Relaxed crystal structures

HfVB4 (P6/mmm), relaxed in PBEsol:
{"group": "P6/mmm", "cell": {"a": 3.057, "c": 6.442}, "sites": [["Hf", "1a", 0, 0, 0], ["V", "1b", 0, 0, 0.5], ["B", "4h", "1/3", "2/3", 0.2693]]}

ScHf7B16 (P6/mmm), no spin, relaxed in r2SCAN:
{"group": "P6/mmm", "cell": {"a": 6.272, "c": 6.969}, "sites": [["Sc", "1a", 0, 0, 0], ["Hf", "1b", 0, 0, 0.5], ["Hf", "3f", 0.5, 0, 0], ["Hf", "3g", 0.5, 0, 0.5], ["B", "4h", "1/3", "2/3", 0.2508], ["B", "12o", 0.1665, 0.333, 0.2495]]}

ScB2 (P6/mmm), no spin, relaxed in r2SCAN:
{"group": "P6/mmm", "cell": {"a": 3.142, "c": 3.526}, "sites": [["Sc", "1a", 0, 0, 0], ["B", "2d", "1/3", "2/3", 0.5]]}
